Relaxed crystal structures

CoNi2Ge2 (C2/m), relaxed in r2SCAN:
{"group": "C2/m", "cell": {"a": 7.144, "b": 3.773, "c": 4.817, "beta": 102.62}, "sites": [["Co", "2a", 0, 0, 0], ["Ni", "4i", 0.2983, 0, 0.69], ["Ge", "4i", 0.3669, 0, 0.2218]]}

CoNi2Ge2 (Pnma), relaxed in r2SCAN:
{"group": "Pnma", "cell": {"a": 6.642, "b": 4.887, "c": 7.696}, "sites": [["Ni", "8d", 0.2541, 0.0004, 0.1215], ["Co", "4c", 0.9134, 0.25, 0.124], ["Ge", "4c", 0.5667, 0.25, 0.1037], ["Ge", "4c", 0.0944, 0.25, 0.8613]]}

CoNi2Ge2 (Cmcm), relaxed in r2SCAN:
{"group": "Cmcm", "cell": {"a": 12.374, "b": 11.061, "c": 7.139}, "sites": [["Ni", "4a", 0, 0, 0], ["Ni", "8f", 0, 0.2313, 0.0624], ["Ni", "4c", 0, 0.614, 0.25], ["Co", "16h", 0.1699, 0.1218, 0.5671], ["Ni", "8g", 0.1923, 0.2539, 0.25], ["Ni", "8g", 0.1814, 0.4911, 0.25], ["Ge", "4c", 0, 0.8398, 0.25], ["Ge", "4c", 0, 0.4053, 0.25], ["Ge", "8g", 0.1234, 0.0593, 0.25], ["Ge", "16h", 0.1535, 0.3442, 0.5432]]}

CoNi2Ge2 (P21/m), relaxed in r2SCAN:
{"group": "P2_1/m", "cell": {"a": 5.354, "b": 3.459, "c": 55.324, "beta": 88.46}, "sites": [["Ge", "2e", 0.307, 0.75, 0.009], ["Ni", "2e", -0.0007, 0.25, 0.02], ["Ni", "2e", 0.496, 0.25, 0.0322], ["Ge", "2e", 0.7976, 0.75, 0.0432], ["Ge", "2e", 0.1735, 0.25, 0.0612], ["Ni", "2e", 0.4751, 0.75, 0.0722], ["Ni", "2e", 0.9717, 0.75, 0.0844], ["Ge", "2e", 0.6641, 0.25, 0.0953], ["Ge", "2e", 0.2781, 0.75, 0.1134], ["Ni", "2e", 0.9704, 0.25, 0.1244], ["Ni", "2e", 0.467, 0.25, 0.1365], ["Ge", "2e", 0.7687, 0.75, 0.1475], ["Ge", "2e", 0.1446, 0.25, 0.1656], ["Ni", "2e", 0.4462, 0.75, 0.1766], ["Ni", "2e", 0.9428, 0.75, 0.1887], ["Ge", "2e", 0.635, 0.25, 0.1997], ["Ge", "2e", 0.2492, 0.75, 0.2178], ["Ni", "2e", 0.9415, 0.25, 0.2288], ["Ni", "2e", 0.4383, 0.25, 0.2409], ["Ge", "2e", 0.7402, 0.75, 0.2519], ["Ge", "2e", 0.1163, 0.25, 0.2701], ["Ni", "2e", 0.4175, 0.75, 0.2809], ["Ni", "2e", 0.9142, 0.75, 0.293], ["Ge", "2e", 0.6053, 0.25, 0.3042], ["Ge", "2e", 0.2207, 0.75, 0.3223], ["Ni", "2e", 0.9136, 0.25, 0.3329], ["Ni", "2e", 0.4077, 0.25, 0.3451], ["Ge", "2e", 0.7175, 0.75, 0.3561], ["Ge", "2e", 0.0872, 0.25, 0.3757], ["Ni", "2e", 0.3905, 0.75, 0.3833], ["Ni", "2e", 0.8732, 0.75, 0.3978], ["Ge", "2e", 0.5582, 0.25, 0.4097], ["Co", "2e", 0.2446, 0.75, 0.4247], ["Co", "2e", 0.953, 0.25, 0.4329], ["Co", "2e", 0.6551, 0.75, 0.4432], ["Co", "2e", 0.3491, 0.25, 0.4537], ["Co", "2e", 0.0502, 0.75, 0.4647], ["Co", "2e", 0.751, 0.25, 0.4738], ["Co", "2e", 0.4514, 0.75, 0.4845], ["Co", "2e", 0.151, 0.25, 0.4948]]}

CoNi2Ge2 (P21/m), relaxed in r2SCAN:
{"group": "P2_1/m", "cell": {"a": 6.62, "b": 4.91, "c": 7.721, "beta": 89.6}, "sites": [["Co", "4f", 0.2464, -0.003, 0.1235], ["Ni", "4f", 0.7499, -0.0009, 0.3819], ["Ni", "2e", 0.9085, 0.25, 0.1328], ["Ni", "2e", 0.4147, 0.25, 0.3711], ["Ge", "2e", 0.5605, 0.25, 0.0962], ["Ge", "2e", 0.0635, 0.25, 0.4023], ["Ge", "2e", 0.0963, 0.25, 0.865], ["Ge", "2e", 0.5951, 0.25, 0.637]]}

CoNi2Ge2 (P21/m), relaxed in r2SCAN:
{"group": "P2_1/m", "cell": {"a": 6.624, "b": 4.899, "c": 23.141, "beta": 89.87}, "sites": [["Co", "4f", 0.2526, -0.0052, 0.0416], ["Ni", "4f", 0.2492, -0.0002, 0.3741], ["Ni", "4f", 0.246, -0.0002, 0.7059], ["Co", "4f", 0.7559, -0.0026, 0.1279], ["Ni", "4f", 0.748, -0.0002, 0.4599], ["Ni", "4f", 0.7457, -0.0012, 0.7917], ["Co", "2e", 0.9151, 0.25, 0.0417], ["Ni", "2e", 0.9118, 0.25, 0.3776], ["Ni", "2e", 0.9071, 0.25, 0.7093], ["Co", "2e", 0.4175, 0.25, 0.1258], ["Ni", "2e", 0.41, 0.25, 0.4566], ["Ni", "2e", 0.4096, 0.25, 0.7886], ["Ge", "2e", 0.5652, 0.25, 0.0344], ["Ge", "2e", 0.5627, 0.25, 0.3658], ["Ge", "2e", 0.5589, 0.25, 0.6972], ["Ge", "2e", 0.0691, 0.25, 0.133], ["Ge", "2e", 0.0612, 0.25, 0.4686], ["Ge", "2e", 0.0584, 0.25, 0.7995], ["Ge", "2e", 0.0957, 0.25, 0.2884], ["Ge", "2e", 0.0925, 0.25, 0.6205], ["Ge", "2e", 0.0975, 0.25, 0.9541], ["Ge", "2e", 0.6026, 0.25, 0.2134], ["Ge", "2e", 0.5931, 0.25, 0.5455], ["Ge", "2e", 0.5893, 0.25, 0.878]]}

CoNi2Ge2 (P21/m), relaxed in r2SCAN:
{"group": "P2_1/m", "cell": {"a": 4.912, "b": 3.742, "c": 6.714, "beta": 94.59}, "sites": [["Ge", "2e", 0.2334, 0.75, 0.0736], ["Ni", "2e", 0.021, 0.25, 0.2479], ["Ni", "2e", 0.5131, 0.25, 0.2072], ["Ge", "2e", 0.7838, 0.75, 0.3783], ["Co", "2e", 0.3091, 0.75, 0.4278]]}

CoNi2Ge2 (C2/c), relaxed in r2SCAN:
{"group": "C2/c", "cell": {"a": 9.834, "b": 7.655, "c": 6.599, "beta": 88.97}, "sites": [["Co", "8f", 0.8886, 0.8802, 0.9086], ["Ge", "8f", 0.8682, 0.8454, 0.5632], ["Ge", "8f", 0.8664, 0.6125, 0.0852], ["Ni", "8f", 0.7514, 0.8736, 0.2464], ["Ni", "4e", 0, 0.8384, 0.25], ["Ni", "4e", 0, 0.3986, 0.25]]}

CoNi2Ge2 (Pmma), relaxed in r2SCAN:
{"group": "Pmma", "cell": {"a": 4.978, "b": 3.756, "c": 6.595}, "sites": [["Co", "2a", 0, 0, 0], ["Ni", "2d", 0, 0.5, 0.5], ["Ni", "2e", 0.25, 0, 0.6664], ["Ge", "2e", 0.25, 0, 0.3126], ["Ge", "2f", 0.25, 0.5, 0.8766]]}

CoNi2Ge2 (Pbcm), relaxed in r2SCAN:
{"group": "Pbcm", "cell": {"a": 7.568, "b": 6.529, "c": 4.987}, "sites": [["Co", "4c", 0.3807, 0.25, 0], ["Ni", "4c", 0.8579, 0.25, 0], ["Ni", "4d", 0.8791, 0.9193, 0.25], ["Ge", "4d", 0.8408, 0.5649, 0.25], ["Ge", "4d", 0.6026, 0.083, 0.25]]}

CoNi2Ge2 (Pbcm), relaxed in r2SCAN:
{"group": "Pbcm", "cell": {"a": 7.707, "b": 6.598, "c": 4.901}, "sites": [["Ni", "4c", 0.3859, 0.25, 0], ["Ni", "4c", 0.8608, 0.25, 0], ["Co", "4d", 0.8761, 0.9139, 0.25], ["Ge", "4d", 0.8462, 0.5629, 0.25], ["Ge", "4d", 0.6125, 0.0923, 0.25]]}

CoNi2Ge2 (C2/m), relaxed in r2SCAN:
{"group": "C2/m", "cell": {"a": 11.712, "b": 3.773, "c": 6.701, "beta": 123.13}, "sites": [["Co", "4i", 0.1359, 0, 0.4585], ["Ge", "4i", 0.1174, 0, 0.7929], ["Ge", "4i", 0.1225, 0.5, 0.2467], ["Ni", "2a", 0, 0, 0], ["Ni", "2d", 0, 0.5, 0.5], ["Ni", "4i", 0.2527, 0, 0.2169]]}

CoNi2Ge2 (C2/m), relaxed in r2SCAN:
{"group": "C2/m", "cell": {"a": 113.718, "b": 3.468, "c": 5.193, "beta": 87.32}, "sites": [["Ge", "4i", 0.2544, 0.5, 0.3044], ["Ni", "4i", 0.2601, 0, 0.9951], ["Ni", "4i", 0.2657, 0, 0.4893], ["Ge", "4i", 0.2714, 0.5, 0.7872], ["Ge", "4i", 0.2802, 0, 0.1601], ["Ni", "4i", 0.2859, 0.5, 0.458], ["Ni", "4i", 0.2915, 0.5, 0.9522], ["Ge", "4i", 0.2971, 0, 0.6429], ["Ge", "4i", 0.306, 0.5, 0.2517], ["Ni", "4i", 0.3116, 0, 0.9424], ["Ni", "4i", 0.3173, 0, 0.4366], ["Ge", "4i", 0.323, 0.5, 0.7344], ["Ge", "4i", 0.3318, 0, 0.1074], ["Ni", "4i", 0.3374, 0.5, 0.4052], ["Ni", "4i", 0.3431, 0.5, 0.8994], ["Ge", "4i", 0.3487, 0, 0.59], ["Ge", "4i", 0.3577, 0.5, 0.1985], ["Ni", "4i", 0.3632, 0, 0.8896], ["Ni", "4i", 0.3689, 0, 0.3839], ["Ge", "4i", 0.3745, 0.5, 0.6819], ["Ge", "4i", 0.3835, 0, 0.0557], ["Ni", "4i", 0.389, 0.5, 0.3531], ["Ni", "4i", 0.3947, 0.5, 0.846], ["Ge", "4i", 0.4004, 0, 0.5394], ["Ge", "4i", 0.4093, 0.5, 0.1426], ["Ni", "4i", 0.4153, 0, 0.8343], ["Ni", "4i", 0.4202, 0, 0.3355], ["Ge", "4i", 0.4271, 0.5, 0.6147], ["Ge", "4i", 0.4351, 0, 0.0188], ["Ni", "4i", 0.4432, 0.5, 0.3016], ["Ni", "4i", 0.4458, 0.5, 0.7962], ["Ge", "4i", 0.4554, 0, 0.5318], ["Co", "4i", 0.4567, 0, 0.0431], ["Co", "4i", 0.4671, 0.5, 0.2729], ["Co", "4i", 0.4677, 0.5, 0.7889], ["Co", "4i", 0.4782, 0, 0.5199], ["Co", "4i", 0.4782, 0, 0.0212], ["Co", "4i", 0.4889, 0.5, 0.2606], ["Co", "4i", 0.4892, 0.5, 0.7602], ["Co", "2b", 0, 0.5, 0], ["Co", "2d", 0, 0.5, 0.5]]}

CoNi2Ge2 (Pmma), relaxed in r2SCAN:
{"group": "Pmma", "cell": {"a": 4.9, "b": 3.818, "c": 6.736}, "sites": [["Ni", "2a", 0, 0, 0], ["Co", "2d", 0, 0.5, 0.5], ["Ni", "2e", 0.25, 0, 0.6759], ["Ge", "2e", 0.25, 0, 0.3231], ["Ge", "2f", 0.25, 0.5, 0.8677]]}

CoNi2Ge2 (Pmn21), relaxed in r2SCAN:
{"group": "Pmn2_1", "cell": {"a": 4.911, "b": 6.617, "c": 7.718}, "sites": [["Co", "4b", 0.2536, 0.9969, 0.122], ["Ni", "4b", 0.2503, 0.5002, 0.3795], ["Ni", "2a", 0, 0.6573, 0.1293], ["Ni", "2a", 0, 0.1662, 0.3693], ["Ge", "2a", 0, 0.3085, 0.0931], ["Ge", "2a", 0, 0.8152, 0.3992], ["Ge", "2a", 0, 0.8467, 0.8647], ["Ge", "2a", 0, 0.3454, 0.638]]}

CoNi2Ge2 (P212121), relaxed in r2SCAN:
{"group": "P2_12_12_1", "cell": {"a": 6.56, "b": 4.982, "c": 7.61}, "sites": [["Co", "4a", 0.2523, 0, 0.369], ["Ni", "4a", 0.242, 0.499, 0.3739], ["Ni", "4a", 0.9109, 0.2411, 0.3787], ["Ge", "4a", 0.5591, 0.252, 0.3424], ["Ge", "4a", 0.0959, 0.2458, 0.1102]]}

CoNi2Ge2 (Pnma), relaxed in r2SCAN:
{"group": "Pnma", "cell": {"a": 13.15, "b": 4.935, "c": 7.629}, "sites": [["Co", "4a", 0, 0, 0], ["Co", "4c", 0.1671, 0.25, 0.4949], ["Ni", "4b", 0, 0, 0.5], ["Ni", "4c", 0.4194, 0.25, 0.2477], ["Ni", "8d", 0.2481, 0.0007, 0.7457], ["Ge", "4c", 0.0756, 0.25, 0.761], ["Ge", "4c", 0.0947, 0.25, 0.2159], ["Ge", "4c", 0.33, 0.25, 0.9814], ["Ge", "4c", 0.3435, 0.25, 0.526]]}
